Relaxed structures from a DFT study of Ge on Al's site in AlN (P63mc)

They can include metastable forms and reference structures, such as a clean host or a free molecule. Learned potentials proposed many of the starting structures, and made any amorphous part.

A periodic cell (Al79GeN80, charge -1), relaxed in HSE06:
160
Lattice="-12.4285 0 0 6.2142 -5.3817 9.9579 -1.5536 13.4542 0" pbc="T T T"
Al -12.413 1.783 0.006
Al -9.338 1.782 0.005
Al -10.877 4.483 0.007
Al -12.426 7.187 0.006
Al -9.327 7.179 0.003
Al -7.773 9.872 0.001
Al -4.657 9.875 0.003
Al -1.549 9.884 0
Al -9.336 12.549 0
Al -3.091 12.55 0.002
Al -6.214 12.555 0.005
Ge -12.42 12.554 0.078
N -7.789 -0.908 1.905
N -4.661 -0.899 1.901
N -1.533 -0.907 1.906
N -9.342 1.781 1.909
N -6.224 1.783 1.895
N -3.097 1.786 1.899
N 0.019 1.783 1.911
N -10.877 4.487 1.906
N -7.769 4.479 1.889
N -4.659 4.477 1.882
N -1.551 4.483 1.893
N -9.327 7.179 1.899
N -6.212 7.177 1.89
N -3.105 7.177 1.888
N 0.002 7.191 1.905
N -10.879 9.891 1.901
N -7.772 9.87 1.9
N -4.658 9.872 1.901
N -1.549 9.89 1.904
Al -7.785 0.887 2.498
Al -4.66 0.897 2.483
Al -1.537 0.887 2.501
Al -9.324 3.581 2.487
Al -6.215 3.58 2.469
Al -3.103 3.583 2.476
Al -0.001 3.583 2.494
Al -10.879 6.282 2.49
Al -7.769 6.276 2.468
Al -4.657 6.274 2.466
Al -1.551 6.281 2.476
Al -9.33 8.977 2.485
Al -6.214 8.974 2.477
Al -3.1 8.974 2.48
Al 0 8.992 2.502
Al -7.774 11.667 2.492
Al -4.655 11.667 2.493
Al -10.876 0.914 2.632
Al -10.865 11.655 2.624
Al -1.567 11.653 2.629
N 1.551 -0.894 2.806
N -6.197 -1.785 4.388
N -3.125 -1.784 4.389
N -7.77 0.897 4.405
N -4.66 0.9 4.388
N -1.552 0.898 4.407
N -9.311 3.607 4.386
N -6.212 3.58 4.366
N -3.104 3.586 4.377
N -0.016 3.61 4.395
N -7.764 6.276 4.366
N -4.66 6.268 4.365
N -1.553 6.281 4.376
N 1.549 6.276 4.386
N -9.316 8.949 4.378
N -6.214 8.977 4.373
N -3.115 8.95 4.374
N 0 8.97 4.406
N -9.203 -1.864 4.528
N -0.121 -1.864 4.531
N 1.553 1.038 4.535
Al 1.552 -0.897 4.777
Al -6.212 7.178 4.936
Al -7.735 -0.897 5.031
Al -4.661 -0.894 4.982
Al -1.589 -0.896 5.032
Al -9.303 1.829 5.03
Al -6.214 1.794 4.976
Al -3.107 1.796 4.979
Al -0.019 1.829 5.032
Al -7.758 4.485 4.955
Al -4.663 4.474 4.95
Al -1.562 4.496 4.976
Al 1.554 4.482 4.978
Al -9.32 7.168 4.958
Al -3.109 7.171 4.954
Al -0.001 7.173 4.979
Al -1.574 9.832 5.028
Al 1.573 9.833 5.029
Al -7.777 9.872 4.958
Al -4.652 9.873 4.957
N 1.554 -0.898 6.832
N -7.759 4.476 6.847
N -4.663 4.471 6.841
N -9.326 7.177 6.85
N -6.212 7.176 6.822
N -3.1 7.179 6.845
N -6.227 -3.583 6.851
N -3.094 -3.583 6.85
N -0.001 -3.618 6.92
N 3.108 -3.618 6.92
N -7.744 -0.884 6.922
N -4.661 -0.898 6.887
N -1.578 -0.883 6.924
N -6.207 1.797 6.88
N -3.114 1.799 6.883
N -0.025 1.812 6.923
N 3.132 1.811 6.922
N -1.561 4.491 6.88
N 1.556 4.484 6.883
N 0 7.165 6.882
Al 0.012 -1.789 7.424
Al 3.095 -1.789 7.425
Al 1.554 0.884 7.423
Al -7.767 6.277 7.401
Al -4.656 6.273 7.394
Al -6.214 8.975 7.398
Al -6.208 -1.803 7.483
Al -3.114 -1.802 7.483
Al -7.755 0.904 7.491
Al -4.662 0.896 7.471
Al -1.566 0.905 7.492
Al -6.212 3.592 7.458
Al -3.115 3.594 7.466
Al -0.004 3.601 7.482
Al 3.117 3.601 7.48
Al -1.562 6.283 7.468
Al 1.561 6.28 7.467
Al -3.117 8.96 7.472
Al 0 8.955 7.491
Al 3.117 8.96 7.474
N -4.662 -4.432 9.259
N -4.608 6.247 9.25
N -7.812 6.253 9.26
N -1.569 -4.493 9.373
N 1.554 -4.491 9.386
N 4.675 -4.492 9.375
N -6.211 -1.8 9.381
N -3.113 -1.8 9.381
N -0.001 -1.799 9.353
N 3.109 -1.798 9.353
N -4.663 0.897 9.373
N -1.56 0.901 9.387
N 1.554 0.896 9.352
N 4.67 0.902 9.386
N -6.213 3.597 9.363
N -3.11 3.588 9.369
N 0 3.6 9.379
N 3.111 3.597 9.379
N -1.555 6.284 9.371
N 1.556 6.285 9.37
Al -0.008 -3.591 9.947
Al 3.115 -3.59 9.949
Al -1.551 -0.904 9.944
Al 1.554 -0.902 9.93
Al 4.659 -0.901 9.947
Al 0.005 1.795 9.943
Al 3.105 1.795 9.943
Al -4.662 4.501 9.954

A periodic cell (Al79GeN80, charge +1), relaxed in HSE06:
160
Lattice="-12.4285 0 0 6.2142 -5.3817 9.9579 -1.5536 13.4542 0" pbc="T T T"
Al -12.429 1.798 0.006
Al -9.318 1.796 0.003
Al -6.214 1.794 0.002
Al -3.11 1.797 0.003
Al -10.875 4.485 0
Al -7.768 4.483 0
Al -4.66 4.484 0
Al -1.554 4.484 0.001
Al -12.428 7.171 0.002
Al -9.322 7.175 -0.001
Al -6.214 7.175 0
Al -3.107 7.171 0.002
Al -1.554 9.84 0.014
Al -10.872 9.865 0.005
Al -7.768 9.867 0
Al -4.664 9.865 0.005
Al -12.406 12.571 0.015
Al -9.317 12.559 0.002
Al -6.218 12.559 0.003
Al -3.13 12.571 0.015
N -10.88 -0.901 1.899
N -7.769 -0.899 1.9
N -4.658 -0.899 1.9
N -1.548 -0.901 1.898
N -9.324 1.79 1.901
N -6.213 1.791 1.902
N -3.105 1.791 1.901
N 0 1.792 1.902
N -10.876 4.484 1.902
N -7.768 4.482 1.904
N -4.659 4.484 1.902
N -1.553 4.484 1.901
N -9.323 7.176 1.904
N -6.212 7.176 1.904
N -3.105 7.178 1.901
N -0.001 7.178 1.901
N -10.876 9.867 1.901
N -7.767 9.867 1.901
N -4.659 9.867 1.902
N -1.553 9.873 1.898
Al -10.876 0.898 2.494
Al -7.767 0.896 2.489
Al -4.659 0.896 2.49
Al -1.553 0.898 2.495
Al -9.324 3.585 2.485
Al -6.211 3.585 2.484
Al -3.105 3.586 2.489
Al -0.001 3.588 2.49
Al -10.878 6.278 2.485
Al -7.768 6.278 2.474
Al -4.657 6.277 2.485
Al -1.553 6.278 2.489
Al -9.321 8.972 2.485
Al -6.214 8.972 2.486
Al -3.108 8.97 2.493
Al 0.001 8.97 2.492
Al -10.874 11.66 2.493
Al -7.767 11.661 2.49
Al -4.661 11.66 2.494
Al -1.554 11.66 2.505
N -9.322 -1.794 4.391
N -6.214 -1.794 4.39
N -3.106 -1.793 4.392
N 0 -1.794 4.396
N -7.768 0.896 4.39
N -4.66 0.897 4.391
N -1.553 0.895 4.392
N 1.553 0.896 4.392
N -9.321 3.587 4.392
N -6.215 3.588 4.392
N -3.107 3.587 4.391
N 0 3.587 4.391
N -7.768 6.279 4.386
N -4.66 6.279 4.392
N -1.553 6.279 4.391
N 1.553 6.279 4.392
N -9.322 8.97 4.392
N -6.214 8.97 4.392
N -3.106 8.971 4.391
N -0.001 8.971 4.39
Al -7.768 4.482 4.939
Al -9.323 7.176 4.939
Al -6.213 7.176 4.939
Al -7.768 -0.897 4.978
Al -4.66 -0.896 4.979
Al -1.554 -0.896 4.985
Al 1.554 -0.897 4.984
Al -9.321 1.79 4.975
Al -6.214 1.79 4.974
Al -3.106 1.792 4.979
Al -0.001 1.792 4.981
Al -4.657 4.482 4.973
Al -1.554 4.484 4.977
Al 1.55 4.482 4.974
Al -3.104 7.177 4.974
Al -0.003 7.177 4.974
Al -7.768 9.871 4.974
Al -4.658 9.869 4.976
Al -1.553 9.867 4.983
Al 1.551 9.868 4.976
N -6.214 -3.59 6.878
N -3.11 -3.595 6.879
N 0.001 -3.589 6.882
N 3.11 -3.595 6.878
N -7.768 -0.898 6.879
N -4.661 -0.898 6.88
N -1.554 -0.899 6.884
N 1.556 -0.898 6.882
N -6.219 1.798 6.878
N -3.107 1.793 6.881
N 0.001 1.793 6.882
N 3.112 1.799 6.878
N -7.768 4.508 6.878
N -4.661 4.485 6.878
N -1.553 4.486 6.879
N 1.555 4.485 6.878
N -9.301 7.163 6.878
N -6.234 7.164 6.878
N -3.113 7.177 6.877
N 0.006 7.177 6.877
Al -6.214 -1.788 7.469
Al -3.107 -1.793 7.47
Al 0.001 -1.794 7.472
Al 3.107 -1.794 7.47
Al -7.768 0.893 7.47
Al -4.659 0.896 7.468
Al -1.554 0.895 7.471
Al 1.553 0.895 7.47
Al -6.191 3.575 7.474
Al -3.102 3.584 7.468
Al -0.005 3.584 7.469
Al 3.084 3.575 7.475
Ge -7.768 6.278 7.471
Al -4.638 6.265 7.474
Al -1.553 6.279 7.466
Al 1.531 6.265 7.475
Al -6.215 8.995 7.475
Al -3.105 8.972 7.472
Al -0.002 8.971 7.472
Al 3.108 8.995 7.475
N -7.768 6.279 9.348
N -4.663 -4.488 9.366
N -1.555 -4.485 9.37
N 1.555 -4.486 9.37
N 4.663 -4.488 9.366
N -6.215 -1.796 9.368
N -3.109 -1.795 9.37
N 0 -1.794 9.372
N 3.108 -1.795 9.369
N -4.662 0.898 9.369
N -1.554 0.897 9.373
N 1.555 0.898 9.37
N 4.661 0.898 9.369
N -6.216 3.591 9.366
N -3.108 3.589 9.369
N 0.001 3.589 9.369
N 3.109 3.591 9.366
N -4.664 6.279 9.366
N -1.553 6.279 9.366
N 1.557 6.279 9.366

A periodic cell (Al79GeN80, charge +1), relaxed in HSE06:
160
Lattice="-12.4285 0 0 6.2142 -5.3817 9.9579 -1.5536 13.4542 0" pbc="T T T"
Al -12.449 1.808 0.007
Al -9.296 1.808 0.007
Al -6.207 1.798 0.002
Al -3.11 1.798 0.002
Al -10.872 4.489 0.002
Al -7.765 4.488 0.001
Al -4.658 4.487 0.003
Al -1.552 4.487 0.001
Al -12.426 7.171 0
Al -9.319 7.176 0
Al -6.213 7.176 0.004
Al -3.105 7.175 0.001
Al -10.873 9.842 0.006
Al -1.55 9.841 0.007
Al -7.763 9.865 0.002
Al -4.661 9.865 0.002
Ge -12.426 12.559 0.003
Al -9.297 12.572 0.006
Al -3.127 12.572 0.006
N -10.872 -0.896 1.88
N -7.769 -0.896 1.898
N -4.658 -0.896 1.898
N -1.548 -0.896 1.898
N -9.321 1.791 1.898
N -6.213 1.793 1.901
N -3.103 1.793 1.9
N 0.004 1.791 1.898
N -10.873 4.484 1.901
N -7.767 4.484 1.902
N -4.658 4.485 1.903
N -1.55 4.484 1.9
N -9.32 7.178 1.901
N -6.212 7.177 1.906
N -3.103 7.178 1.902
N 0.003 7.178 1.9
N -10.874 9.871 1.898
N -7.766 9.868 1.902
N -4.657 9.868 1.902
N -1.549 9.87 1.898
Al -10.873 0.925 2.505
Al -7.762 0.9 2.496
Al -4.658 0.899 2.491
Al -1.555 0.9 2.496
Al -9.319 3.593 2.492
Al -6.211 3.589 2.49
Al -3.104 3.589 2.49
Al 0.002 3.593 2.492
Al -10.873 6.279 2.49
Al -7.767 6.279 2.489
Al -4.657 6.279 2.489
Al -1.551 6.279 2.49
Al -9.316 8.968 2.491
Al -6.212 8.971 2.49
Al -3.108 8.967 2.492
Al 0.002 8.966 2.495
Al -10.85 11.649 2.505
Al -1.574 11.648 2.505
Al -7.761 11.661 2.491
Al -4.662 11.66 2.491
N -9.325 -1.789 4.388
N -6.214 -1.79 4.39
N -3.103 -1.791 4.39
N 0.007 -1.789 4.388
N -7.767 0.898 4.391
N -4.658 0.898 4.39
N -1.55 0.898 4.391
N 1.556 0.892 4.388
N -9.321 3.586 4.391
N -6.213 3.588 4.392
N -3.104 3.588 4.391
N 0.003 3.586 4.39
N -7.768 6.279 4.393
N -4.657 6.28 4.394
N -1.55 6.279 4.391
N 1.555 6.279 4.391
N -9.322 8.973 4.391
N -6.212 8.974 4.394
N -3.102 8.973 4.392
N 0.002 8.972 4.391
Al -7.765 -0.893 4.983
Al -4.658 -0.894 4.979
Al -1.552 -0.893 4.984
Al 1.556 -0.895 4.995
Al -9.318 1.794 4.984
Al -6.211 1.794 4.979
Al -3.105 1.795 4.98
Al 0 1.795 4.984
Al -7.767 4.482 4.975
Al -4.657 4.482 4.974
Al -1.551 4.484 4.978
Al 1.555 4.485 4.979
Al -9.323 7.177 4.975
Al -6.212 7.177 4.964
Al -3.101 7.177 4.974
Al 0.002 7.175 4.979
Al -7.768 9.871 4.975
Al -4.656 9.87 4.975
Al -1.549 9.867 4.983
Al 1.554 9.867 4.983
N -6.212 -3.587 6.882
N -3.105 -3.587 6.882
N 0.003 -3.585 6.881
N 3.109 -3.585 6.881
N -7.766 -0.897 6.881
N -4.658 -0.896 6.879
N -1.55 -0.897 6.881
N 1.556 -0.896 6.886
N -6.212 1.794 6.88
N -3.104 1.794 6.881
N 0.004 1.793 6.881
N 3.109 1.794 6.882
N -7.766 4.485 6.882
N -4.658 4.486 6.881
N -1.55 4.485 6.879
N 1.556 4.485 6.88
N -9.319 7.177 6.882
N -6.212 7.177 6.876
N -3.104 7.177 6.882
N 0.003 7.177 6.881
Al -7.767 6.279 7.429
Al -4.657 6.278 7.428
Al -6.212 8.973 7.429
Al -6.212 -1.789 7.465
Al -3.105 -1.789 7.465
Al 0.002 -1.792 7.474
Al 3.109 -1.792 7.474
Al -7.766 0.898 7.469
Al -4.658 0.898 7.467
Al -1.551 0.899 7.47
Al 1.555 0.899 7.475
Al -6.212 3.585 7.463
Al -3.101 3.587 7.464
Al 0.002 3.587 7.469
Al 3.106 3.587 7.465
Al -1.548 6.277 7.463
Al 1.553 6.277 7.463
Al -3.101 8.973 7.464
Al 0.002 8.971 7.468
Al 3.106 8.973 7.464
N -4.658 -4.506 9.368
N -1.552 -4.484 9.368
N 1.556 -4.485 9.369
N 4.664 -4.484 9.368
N -6.207 -1.798 9.367
N -3.109 -1.798 9.368
N 0.001 -1.792 9.372
N 3.11 -1.793 9.372
N -4.658 0.899 9.369
N -1.553 0.899 9.371
N 1.556 0.9 9.373
N 4.663 0.898 9.369
N -6.212 3.591 9.368
N -3.108 3.596 9.368
N 0.002 3.589 9.371
N 3.112 3.596 9.368
N -7.745 6.292 9.368
N -4.679 6.292 9.368
N -1.557 6.278 9.367
N 1.562 6.278 9.367
Al 0.002 7.176 9.956

A periodic cell (Al79GeN80, net moment 1 μB), relaxed in HSE06:
160
Lattice="-12.4285 0 0 6.2142 -5.3817 9.9579 -1.5536 13.4542 0" pbc="T T T"
Al -12.467 1.836 0.002
Al -9.336 1.771 0.009
Al -3.119 1.796 0.005
Al -10.878 4.481 0.006
Al -7.771 4.475 0.004
Al -4.666 4.487 0.003
Al -1.568 4.499 0.005
Al -12.428 7.167 0.006
Al -9.313 7.156 0.006
Al -6.213 7.178 0.004
Al -3.104 7.19 0.003
Al -7.765 9.866 0.002
Al -4.651 9.875 0.007
Al -1.521 9.88 0.016
Al -9.342 12.555 0.004
Al -6.207 12.556 0.003
Al -3.081 12.577 0.017
Ge -12.266 12.649 0.067
N -7.78 -0.909 1.909
N -4.664 -0.898 1.902
N -1.557 -0.898 1.913
N -9.338 1.792 1.915
N -6.226 1.785 1.901
N -3.111 1.79 1.905
N -0.004 1.794 1.905
N -10.879 4.484 1.909
N -7.772 4.481 1.905
N -4.665 4.48 1.904
N -1.557 4.485 1.905
N -9.322 7.169 1.906
N -6.215 7.174 1.905
N -3.107 7.175 1.903
N 0.001 7.175 1.907
N -10.877 9.864 1.9
N -7.771 9.863 1.904
N -4.661 9.868 1.906
N -1.554 9.864 1.912
N -10.917 -0.919 2.048
Al -10.886 0.909 2.535
Al -7.782 0.889 2.493
Al -4.668 0.895 2.491
Al -1.558 0.896 2.501
Al -9.325 3.588 2.498
Al -6.222 3.58 2.487
Al -3.109 3.585 2.489
Al -0.004 3.59 2.498
Al -10.875 6.276 2.499
Al -7.768 6.274 2.492
Al -4.661 6.275 2.487
Al -1.553 6.278 2.492
Al -9.323 8.963 2.491
Al -6.216 8.969 2.488
Al -3.109 8.965 2.49
Al 0 8.967 2.501
Al -10.872 11.646 2.53
Al -1.593 11.638 2.544
Al -7.772 11.66 2.487
Al -4.669 11.663 2.493
N -9.321 -1.802 4.419
N -6.22 -1.788 4.386
N -3.114 -1.789 4.39
N -0.024 -1.806 4.434
N -7.776 0.895 4.396
N -4.665 0.896 4.392
N -1.555 0.895 4.401
N 1.548 0.906 4.424
N -9.32 3.591 4.402
N -6.222 3.582 4.386
N -3.102 3.582 4.386
N 0 3.588 4.399
N -7.765 6.279 4.393
N -4.658 6.273 4.387
N -1.548 6.276 4.39
N 1.557 6.278 4.401
N -9.329 8.964 4.389
N -6.218 8.973 4.388
N -3.108 8.967 4.386
N -0.003 8.967 4.4
Al -7.77 -0.896 4.99
Al -4.667 -0.898 4.982
Al -1.568 -0.897 5.002
Al 1.543 -0.901 4.986
Al -9.321 1.799 4.995
Al -6.219 1.79 4.981
Al -3.111 1.791 4.983
Al -0.008 1.798 4.999
Al -7.765 4.488 4.987
Al -4.661 4.47 4.96
Al -1.555 4.484 4.983
Al 1.554 4.485 4.989
Al -9.316 7.173 4.988
Al -6.21 7.177 4.968
Al -3.102 7.174 4.969
Al 0.002 7.172 4.988
Al -7.779 9.872 4.962
Al -4.659 9.87 4.969
Al -1.559 9.856 4.998
Al 1.551 9.859 4.995
N -4.658 4.457 6.848
N -6.237 -3.575 6.851
N -3.101 -3.582 6.863
N 0 -3.594 6.891
N 3.102 -3.591 6.891
N -7.774 -0.892 6.888
N -4.664 -0.9 6.883
N -1.561 -0.897 6.897
N 1.549 -0.895 6.889
N -6.216 1.789 6.882
N -3.107 1.787 6.882
N -0.003 1.797 6.895
N 3.109 1.804 6.894
N -7.757 4.499 6.895
N -1.552 4.484 6.885
N 1.558 4.487 6.89
N -9.302 7.175 6.896
N -6.194 7.185 6.867
N -3.094 7.175 6.862
N 0.008 7.171 6.89
Al -4.64 6.252 7.409
Al -6.227 8.997 7.412
Al -6.221 -1.79 7.471
Al -3.113 -1.799 7.481
Al -0.004 -1.797 7.473
Al 3.102 -1.793 7.473
Al -7.769 0.9 7.476
Al -4.661 0.893 7.472
Al -1.555 0.895 7.48
Al 1.554 0.9 7.475
Al -6.208 3.582 7.467
Al -3.105 3.58 7.468
Al 0.003 3.592 7.478
Al 3.116 3.599 7.479
Al -7.732 6.298 7.477
Al -1.552 6.278 7.477
Al 1.566 6.281 7.477
Al -3.112 8.965 7.463
Al -0.002 8.965 7.479
Al 3.107 8.975 7.472
N -4.727 -4.364 9.283
N -4.581 6.16 9.278
N -1.56 -4.488 9.358
N 1.549 -4.487 9.376
N 4.651 -4.475 9.374
N -6.234 -1.764 9.372
N -3.11 -1.801 9.381
N -0.001 -1.798 9.375
N 3.101 -1.791 9.375
N -4.659 0.892 9.374
N -1.546 0.888 9.378
N 1.558 0.904 9.376
N 4.656 0.907 9.375
N -6.208 3.575 9.371
N -3.085 3.556 9.371
N 0.011 3.594 9.378
N 3.128 3.614 9.38
N -7.675 6.332 9.407
N -1.548 6.281 9.378
N 1.583 6.288 9.379
Al -0.009 -3.594 9.956
Al -4.64 4.43 9.955
